Relaxed surfaces of Ir2CuB (Cmcm)

Miller indices refer to the conventional cell with roughly a = 2.9 Å, b = 11.6 Å, c = 5.7 Å. A slab's termination, or an adsorbate's site, needn't be the most stable one. Unless it was free, the lattice is the bulk crystal's, which may come from another functional.

A (010) slab (4 B, 4 Cu and 8 Ir atoms), relaxed in r2SCAN:
16
Lattice="2.8577 0 0 0 5.6905 0 0 0 25.9245" pbc="T T F"
Cu 0 1.423 7.314
Ir 1.429 0.045 8.92
Ir 1.429 2.8 8.92
B 0 4.268 9.513
B 1.429 1.423 10.53
Ir 0 2.892 11.268
Ir 0 5.644 11.268
Cu 1.429 1.423 12.956
Cu 1.429 4.268 12.968
Ir 0 0.046 14.656
Ir 0 2.799 14.656
B 1.429 4.268 15.395
B 0 1.423 16.412
Ir 1.429 2.89 17.005
Ir 1.429 5.646 17.005
Cu 0 4.268 18.611

A (010) slab with H2O added as an adsorbate (12 B, 12 Cu, 2 H, 24 Ir and 1 O atoms), relaxed in r2SCAN with the first 27 atoms held:
51
Lattice="2.8577 5.6905 0 -5.7153 5.6905 0 0 0 25.9245" pbc="T T F"
Cu 0 1.423 6.064
Cu -2.858 7.113 6.064
Cu 0 7.113 6.064
Ir -1.429 2.8 7.67
Ir -4.286 5.735 7.67
Ir -1.429 5.735 7.67
Ir 1.429 5.735 7.67
Ir -4.286 8.491 7.67
Ir -1.429 8.491 7.67
B -2.858 4.268 8.263
B 0 4.268 8.263
B -2.858 9.958 8.263
B -1.429 1.423 9.28
B -4.286 7.113 9.28
B -1.429 7.113 9.28
Ir -2.858 2.892 10.018
Ir 0 2.892 10.018
Ir -2.858 5.644 10.018
Ir 0 5.644 10.018
Ir -2.858 8.582 10.018
Ir -2.858 11.335 10.018
Cu -1.429 1.423 11.706
Cu -4.286 4.268 11.718
Cu -1.429 4.268 11.718
Cu 1.429 4.268 11.718
Cu -4.286 7.113 11.706
Cu -1.429 7.113 11.706
Ir -0.001 0.05 13.417
Ir 0 2.8 13.404
Ir -2.857 5.74 13.417
Ir 0 5.74 13.404
Ir -2.855 8.491 13.404
Ir -0.002 8.491 13.402
B -1.427 4.267 14.139
B 1.427 4.267 14.139
B -1.43 9.958 14.147
B -0.006 1.42 15.168
B -2.852 7.111 15.167
B 0 7.113 15.156
Ir -1.428 2.887 15.753
Ir 1.429 2.889 15.751
Ir -1.416 5.631 15.759
Ir 1.412 5.635 15.762
Ir -4.287 5.653 15.76
Ir -1.427 8.578 15.757
Cu -2.868 4.271 17.352
Cu -2.847 9.964 17.351
Cu -0.001 4.273 17.454
H -0.755 2.325 18.819
H 0.763 2.318 18.79
O 0.012 2.859 19.073

A (010) slab with NH3 added as an adsorbate (12 B, 12 Cu, 3 H, 24 Ir and 1 N atoms), relaxed in r2SCAN with the first 27 atoms held:
52
Lattice="2.8577 5.6905 0 -5.7153 5.6905 0 0 0 25.9245" pbc="T T F"
Cu 0 1.423 6.064
Cu -2.858 7.113 6.064
Cu 0 7.113 6.064
Ir -1.429 2.8 7.67
Ir -4.286 5.735 7.67
Ir -1.429 5.735 7.67
Ir 1.429 5.735 7.67
Ir -4.286 8.491 7.67
Ir -1.429 8.491 7.67
B -2.858 4.268 8.263
B 0 4.268 8.263
B -2.858 9.958 8.263
B -1.429 1.423 9.28
B -4.286 7.113 9.28
B -1.429 7.113 9.28
Ir -2.858 2.892 10.018
Ir 0 2.892 10.018
Ir -2.858 5.644 10.018
Ir 0 5.644 10.018
Ir -2.858 8.582 10.018
Ir -2.858 11.335 10.018
Cu -1.429 1.423 11.706
Cu -4.286 4.268 11.718
Cu -1.429 4.268 11.718
Cu 1.429 4.268 11.718
Cu -4.286 7.113 11.706
Cu -1.429 7.113 11.706
Ir 0.002 0.043 13.402
Ir 0 2.796 13.402
Ir -2.861 5.735 13.404
Ir 0.001 5.735 13.403
Ir -2.857 8.486 13.419
Ir 0 8.486 13.418
B -4.286 4.269 14.149
B -1.427 4.27 14.14
B 1.427 4.268 14.141
B -0.003 1.417 15.155
B -2.864 7.113 15.169
B 0.008 7.118 15.167
Ir -1.405 2.902 15.761
Ir 1.408 2.904 15.76
Ir -4.289 5.649 15.761
Ir -1.423 5.646 15.751
Ir 1.421 5.646 15.753
Ir -1.429 8.571 15.76
Cu -2.867 4.26 17.342
Cu -2.848 9.951 17.346
Cu -0.002 4.246 17.497
H 0.084 6.392 18.686
N 0.006 5.483 19.139
H -0.85 5.489 19.683
H 0.791 5.388 19.774

A (130) slab (8 B, 8 Cu and 16 Ir atoms), relaxed in r2SCAN:
32
Lattice="5.6905 0 0 0 7.2201 0 0 0 22.9175" pbc="T T F"
B 4.268 4.867 7.535
Ir 0.01 3.346 7.839
Ir 2.835 3.346 7.839
Cu 1.423 1.068 7.852
Cu 4.268 1.052 7.857
Ir 2.846 6.127 8.368
Ir 5.689 6.127 8.368
B 1.423 4.617 8.779
B 4.268 2.735 9.306
Ir 0.017 1.296 10.145
Ir 2.828 1.296 10.145
Ir 2.859 4.033 10.38
Ir 5.676 4.033 10.38
Cu 1.423 6.312 10.514
Cu 4.268 6.305 10.454
B 1.423 2.621 11.133
B 4.268 1.206 11.784
Cu 4.268 4.735 12.403
Cu 1.423 4.742 12.464
Ir 0.014 7.015 12.537
Ir 2.831 7.015 12.537
Ir 2.862 2.531 12.772
Ir 5.674 2.531 12.772
B 1.423 1.092 13.611
B 4.268 6.43 14.138
Ir 0.001 4.92 14.55
Ir 2.844 4.92 14.55
Ir 2.855 0.481 15.078
Ir 5.68 0.481 15.078
Cu 1.423 2.775 15.06
Cu 4.268 2.759 15.065
B 1.423 6.18 15.382

A (130) slab with H2O added as an adsorbate (16 B, 16 Cu, 2 H, 32 Ir and 1 O atoms), relaxed in r2SCAN with the first 32 atoms held:
67
Lattice="5.6905 7.2201 0 -5.6905 7.2201 0 0 0 22.9175" pbc="T T F"
B -1.423 4.867 6.285
B -1.423 12.088 6.285
Ir 0.01 3.346 6.589
Cu -4.268 8.289 6.602
Cu -1.423 8.272 6.607
Cu 1.423 8.289 6.602
Cu 4.268 8.272 6.607
Ir -2.855 10.566 6.589
Ir 0.01 10.566 6.589
Ir 2.835 10.566 6.589
Ir -2.844 6.127 7.118
Ir -0.001 6.127 7.118
Ir 2.846 6.127 7.118
Ir -0.001 13.347 7.118
B 1.423 4.617 7.529
B 1.423 11.837 7.529
B -1.423 2.735 8.056
B -1.423 9.955 8.056
Ir 0.017 1.296 8.895
Ir -2.862 8.516 8.895
Ir 0.017 8.516 8.895
Ir 2.828 8.516 8.895
Ir -2.831 4.033 9.13
Ir -0.014 4.033 9.13
Ir 2.859 4.033 9.13
Ir -0.014 11.253 9.13
Cu -1.423 6.305 9.204
Cu 4.268 6.305 9.204
Cu -4.268 6.312 9.264
Cu 1.423 6.312 9.264
B 1.423 2.621 9.883
B 1.423 9.841 9.883
B -1.427 8.439 10.542
B 4.27 8.44 10.54
Cu -1.43 11.967 11.146
Cu -1.414 4.747 11.15
Cu 1.414 4.754 11.213
Cu 1.426 11.978 11.204
Ir -2.857 7.034 11.328
Ir 0.011 7.029 11.28
Ir 2.83 7.026 11.276
Ir 0.015 14.243 11.288
Ir -0.014 2.539 11.529
Ir -2.832 9.776 11.529
Ir -0.014 9.768 11.522
Ir 2.862 9.77 11.531
B 1.427 8.319 12.349
B -4.26 8.309 12.382
B 4.263 6.447 12.878
B -1.422 6.474 12.895
Ir -2.841 4.925 13.289
Ir -0.005 4.944 13.303
Ir 2.838 4.939 13.295
Ir -0.009 12.14 13.28
Ir -0.021 0.486 13.835
Cu -1.417 2.773 13.818
Cu 1.405 2.797 13.801
Ir 0.019 7.726 13.837
Ir 2.857 7.719 13.824
Cu -1.416 10 13.791
Cu 1.423 10.013 13.817
Ir -2.825 7.709 13.889
B -4.285 6.17 14.09
B 1.425 6.196 14.144
O -2.533 7.878 16.119
H -1.664 8.299 16.203
H -2.406 6.962 16.4

A (130) slab with NH3 added as an adsorbate (16 B, 16 Cu, 3 H, 32 Ir and 1 N atoms), relaxed in r2SCAN with the first 32 atoms held:
68
Lattice="5.6905 7.2201 0 -5.6905 7.2201 0 0 0 22.9175" pbc="T T F"
B -1.423 4.867 6.285
B -1.423 12.088 6.285
Ir 0.01 3.346 6.589
Cu -4.268 8.289 6.602
Cu -1.423 8.272 6.607
Cu 1.423 8.289 6.602
Cu 4.268 8.272 6.607
Ir -2.855 10.566 6.589
Ir 0.01 10.566 6.589
Ir 2.835 10.566 6.589
Ir -2.844 6.127 7.118
Ir -0.001 6.127 7.118
Ir 2.846 6.127 7.118
Ir -0.001 13.347 7.118
B 1.423 4.617 7.529
B 1.423 11.837 7.529
B -1.423 2.735 8.056
B -1.423 9.955 8.056
Ir 0.017 1.296 8.895
Ir -2.862 8.516 8.895
Ir 0.017 8.516 8.895
Ir 2.828 8.516 8.895
Ir -2.831 4.033 9.13
Ir -0.014 4.033 9.13
Ir 2.859 4.033 9.13
Ir -0.014 11.253 9.13
Cu -1.423 6.305 9.204
Cu 4.268 6.305 9.204
Cu -4.268 6.312 9.264
Cu 1.423 6.312 9.264
B 1.423 2.621 9.883
B 1.423 9.841 9.883
B -1.429 8.435 10.543
B 4.27 8.438 10.539
Cu -1.43 11.967 11.148
Cu -1.413 4.748 11.151
Cu 1.413 4.754 11.214
Cu 1.427 11.979 11.205
Ir -2.859 7.032 11.332
Ir 0.01 7.032 11.289
Ir 2.829 7.026 11.273
Ir 0.016 14.24 11.282
Ir -0.015 2.537 11.527
Ir -2.833 9.775 11.528
Ir -0.015 9.769 11.518
Ir 2.864 9.771 11.529
B 1.427 8.323 12.347
B -4.258 8.306 12.378
B -1.423 6.495 12.905
B 4.265 6.455 12.875
Ir -2.84 4.941 13.29
Ir 2.837 4.949 13.296
Ir -0.006 4.955 13.303
Ir -0.005 12.154 13.283
Ir -0.022 0.503 13.834
Cu -1.419 2.786 13.819
Cu 1.4 2.807 13.792
Ir 0.024 7.738 13.843
Ir 2.865 7.73 13.819
Cu -1.407 10.015 13.78
Cu 1.426 10.025 13.809
Ir -2.82 7.727 13.92
B -4.286 6.188 14.089
B 1.429 6.207 14.14
N -2.64 7.95 16.059
H -1.997 8.687 16.327
H -2.305 7.074 16.448
H -3.551 8.152 16.456

A (130) slab with NH3 added as an adsorbate (16 B, 16 Cu, 3 H, 32 Ir and 1 N atoms), relaxed in r2SCAN with the first 32 atoms held:
68
Lattice="5.6905 7.2201 0 -5.6905 7.2201 0 0 0 22.9175" pbc="T T F"
B -1.423 4.867 6.285
B -1.423 12.088 6.285
Ir 0.01 3.346 6.589
Cu -4.268 8.289 6.602
Cu -1.423 8.272 6.607
Cu 1.423 8.289 6.602
Cu 4.268 8.272 6.607
Ir -2.855 10.566 6.589
Ir 0.01 10.566 6.589
Ir 2.835 10.566 6.589
Ir -2.844 6.127 7.118
Ir -0.001 6.127 7.118
Ir 2.846 6.127 7.118
Ir -0.001 13.347 7.118
B 1.423 4.617 7.529
B 1.423 11.837 7.529
B -1.423 2.735 8.056
B -1.423 9.955 8.056
Ir 0.017 1.296 8.895
Ir -2.862 8.516 8.895
Ir 0.017 8.516 8.895
Ir 2.828 8.516 8.895
Ir -2.831 4.033 9.13
Ir -0.014 4.033 9.13
Ir 2.859 4.033 9.13
Ir -0.014 11.253 9.13
Cu -1.423 6.305 9.204
Cu 4.268 6.305 9.204
Cu -4.268 6.312 9.264
Cu 1.423 6.312 9.264
B 1.423 2.621 9.883
B 1.423 9.841 9.883
B -1.421 8.43 10.539
B 4.266 8.43 10.539
Cu -1.419 4.741 11.161
Cu 1.422 4.748 11.219
Cu -1.426 11.961 11.161
Cu 1.423 11.967 11.218
Ir -2.857 7.015 11.283
Ir 0.024 7.022 11.287
Ir 2.822 7.022 11.287
Ir 0.012 14.235 11.283
Ir -0.017 2.539 11.52
Ir -2.828 9.759 11.52
Ir -0.016 9.763 11.523
Ir 2.862 9.763 11.523
B -4.268 8.317 12.349
B 1.423 8.323 12.372
B -1.415 6.453 12.888
B 4.26 6.453 12.888
Ir -2.846 4.948 13.306
Ir 0.025 4.976 13.312
Ir 2.821 4.976 13.312
Ir 0.001 12.168 13.306
Ir -0.016 0.513 13.825
Cu -1.41 2.797 13.812
Cu 1.423 2.81 13.801
Ir -2.829 7.733 13.825
Ir -0.008 7.724 13.826
Ir 2.853 7.724 13.826
Cu -1.435 10.017 13.813
Cu 1.423 10.022 13.81
B -4.268 6.22 14.131
B 1.422 6.185 14.48
N 1.423 5.84 16.072
H 0.588 5.3 16.296
H 2.241 5.273 16.289
H 1.439 6.684 16.641
